Relaxed point defects in MoMn4N5 (R3m)

Each is one defect in a periodic cell, named by the atoms that it adds and removes. Nearby atoms may have rearranged, and its site needn't be the most stable one. Unless it was free, the lattice is the bulk crystal's, which may come from another functional.

One N vacancy (Mn48Mo12N59, net moment 0.1 μB), relaxed in r2SCAN:
119
Lattice="0 10.1378 -0.044 -8.85 -5.0689 0.022 0 8.3932 12.6638" pbc="T T T"
Mo 0 5.052 -0.018
N -2.948 8.434 1.241
N 0 8.433 1.239
N -5.895 -1.702 1.288
N -7.372 0.832 1.276
N -4.425 0.831 1.273
N -1.475 0.831 1.277
N -5.902 3.366 1.263
N -2.955 3.367 1.266
N 0 3.37 1.265
N -7.375 5.9 1.255
N -4.425 5.9 1.251
N -1.478 5.901 1.254
Mn -7.375 2.572 2.749
Mn -4.426 2.576 2.747
Mn -5.902 5.11 2.738
Mn -2.951 5.108 2.738
Mn 0 5.103 2.742
Mn -7.372 7.642 2.734
Mn -4.424 7.645 2.725
Mn -1.475 7.641 2.727
Mn -2.948 10.179 2.716
Mn 0 10.18 2.721
Mn -5.899 0.039 2.759
Mn -1.478 2.573 2.756
N -5.894 1.706 3.943
N -7.377 4.232 3.936
N -4.433 4.242 3.931
N -1.479 4.233 3.943
N -5.89 6.766 3.937
N -2.956 6.775 3.921
N 0 6.766 3.935
N -4.417 9.31 3.909
N -1.473 9.301 3.914
N 0 11.831 3.914
N -7.371 -0.836 3.965
N -2.96 1.697 3.959
Mn -5.905 3.365 5.14
Mn -2.956 3.374 5.146
Mn -7.38 5.892 5.136
Mn -4.437 5.908 5.123
Mn -1.48 5.895 5.131
Mn -5.894 8.443 5.124
Mn -2.945 8.434 5.118
Mn 0 8.414 5.12
Mn -4.413 10.976 5.101
Mn -1.47 10.961 5.114
Mn 0 13.497 5.104
Mn -7.37 0.826 5.153
N -5.914 5.056 6.338
N -2.986 5.071 6.314
N -4.441 7.589 6.332
N -1.475 7.568 6.338
N -5.864 10.14 6.292
N -2.936 10.125 6.316
N 0 10.099 6.32
N -1.454 12.653 6.346
N -7.374 2.499 6.36
N -4.409 2.52 6.354
N 0 5.024 6.378
N -7.396 7.585 6.368
Mn -2.952 6.726 7.54
Mn -7.373 9.265 7.531
Mn -4.423 9.276 7.528
Mn -1.469 9.271 7.534
Mn -2.939 11.812 7.53
Mn 0 11.784 7.516
Mn -5.898 1.658 7.562
Mn -7.381 4.203 7.556
Mn -4.427 4.208 7.55
Mn -1.477 4.196 7.553
Mn -5.911 6.743 7.552
Mn 0 6.713 7.557
N -5.896 3.332 8.741
N -7.396 5.912 8.745
N -4.428 5.868 8.73
N -5.959 8.397 8.733
N -2.954 8.401 8.719
N 0 8.395 8.721
N -7.405 10.886 8.729
N -4.422 10.937 8.708
N -1.454 10.981 8.723
N -2.891 13.466 8.711
N -1.445 5.817 8.751
Mn -5.904 10.059 9.945
Mn -2.949 10.061 9.95
Mn 0 10.056 9.947
Mn -4.431 12.596 9.931
Mn -7.376 2.451 9.98
Mn -5.901 4.992 9.972
Mn -2.946 4.991 9.967
Mn -7.371 7.524 10.001
Mn -4.419 7.527 9.953
Mn -1.474 7.52 9.958
Mn -1.479 12.592 9.979
Mn 0 15.144 9.975
N 0 11.765 11.348
N -4.421 14.282 11.343
N -1.458 14.275 11.328
N 0 16.809 11.324
N -7.375 4.154 11.391
N -5.899 6.676 11.378
N -2.946 6.678 11.379
N -7.392 9.206 11.35
N -4.429 9.213 11.365
N -1.475 9.223 11.369
N -5.904 11.747 11.357
N -2.951 11.745 11.356
Mo -7.374 10.909 12.646
Mo -4.428 10.91 12.647
Mo -5.901 13.446 12.636
Mo -2.952 13.444 12.634
Mo -4.422 15.978 12.625
Mo -1.476 15.978 12.624
Mo 0 18.515 12.611
Mo -7.374 5.844 12.672
Mo -5.898 8.376 12.656
Mo -2.949 8.377 12.658
Mo -1.476 10.913 12.65
